Relaxed structures: Zn0.4375Cd0.5625Se/Hg0.5625Zn0.4375Se on InP(001)

Each layer is strained to the substrate's lattice, and an alloy is one quasirandom cell.

A superlattice of the two layers (Cd14Hg13Se48Zn21), relaxed in r2SCAN:
96
Lattice="8.3226 0 0 0 8.3226 0 0 0 35.7703" pbc="T T T"
Zn 0.008 8.309 0.601
Zn 8.321 4.161 0.664
Cd 4.147 8.306 0.682
Cd 4.143 4.165 0.761
Se 1.947 0.097 2.123
Se 6.376 4.186 2.145
Se 6.371 8.292 2.068
Se 1.929 4.062 2.194
Zn 2.001 2.05 3.617
Cd 6.293 2.046 3.674
Cd 2.013 6.27 3.653
Cd 6.313 6.273 3.737
Se 4.019 2.074 5.027
Se 0.124 1.957 5.201
Se 4.141 6.239 5.203
Se 0.027 6.359 5.377
Cd 4.101 0.054 6.741
Cd 0.034 4.102 6.714
Cd 4.09 4.098 6.734
Zn 0.039 0.051 6.753
Se 6.352 0.129 8.148
Se 1.95 0.007 8.29
Se 6.242 4.052 8.258
Se 2.044 4.164 8.397
Zn 2.005 2.057 9.67
Zn 6.321 2.059 9.66
Zn 2.003 6.274 9.681
Cd 6.33 6.283 9.669
Se 4.162 2.042 10.859
Se 4.049 6.271 10.996
Se 0.006 2.072 11.13
Se 0.124 6.264 11.266
Zn 0.038 4.124 12.541
Cd 4.094 4.105 12.472
Cd 4.104 0.05 12.552
Zn 0.045 0.052 12.589
Se 6.329 0.033 13.945
Se 6.321 4.147 13.883
Se 1.99 0.137 14.111
Se 1.979 4.039 14.055
Cd 2.081 6.232 15.533
Cd 6.261 6.229 15.473
Zn 2.049 2.114 15.581
Cd 6.241 2.118 15.558
Se 0.09 2.031 17.032
Se 4.049 2.211 17.052
Se 4.195 6.138 17.111
Se 8.304 6.249 17.087
Hg 4.147 0.031 18.581
Hg 8.284 4.111 18.646
Zn 4.146 4.168 18.568
Hg 8.286 8.299 18.735
Se 2.199 4.267 20.05
Se 6.087 4.136 20.114
Se 6.187 0.027 20.331
Se 2.102 8.233 20.277
Zn 6.215 6.179 21.522
Zn 6.212 2.158 21.588
Zn 2.104 6.175 21.571
Hg 2.102 2.172 21.68
Se 4.173 6.092 22.911
Se 8.306 6.086 22.865
Se 4.317 2.18 23.116
Se 8.167 2.188 23.063
Zn 4.197 4.198 24.471
Zn 8.283 4.196 24.455
Hg 4.184 8.214 24.466
Hg 8.239 8.216 24.455
Se 2.085 4.223 25.731
Se 6.239 4.323 25.869
Se 2.065 0.053 26.013
Se 6.21 8.209 26.171
Hg 6.268 2.216 27.47
Hg 2.194 2.266 27.504
Hg 2.166 6.231 27.541
Zn 6.223 6.171 27.496
Se 8.211 6.123 28.892
Se 0.048 2.035 29.053
Se 4.331 6.076 29.063
Se 4.22 2.224 29.213
Hg 8.228 8.161 30.541
Hg 8.256 4.113 30.648
Hg 4.221 8.266 30.583
Zn 4.238 4.195 30.666
Se 2.194 4.324 32.025
Se 2.051 8.169 32.111
Se 6.153 4.176 32.228
Se 6.267 8.311 32.31
Hg 2.043 2.111 33.469
Zn 6.271 2.103 33.586
Zn 2.064 6.219 33.571
Zn 6.269 6.224 33.628
Se 4.26 2.098 34.934
Se 4.142 6.213 34.881
Se 0.032 6.209 35.01
Se 8.229 2.1 35.067
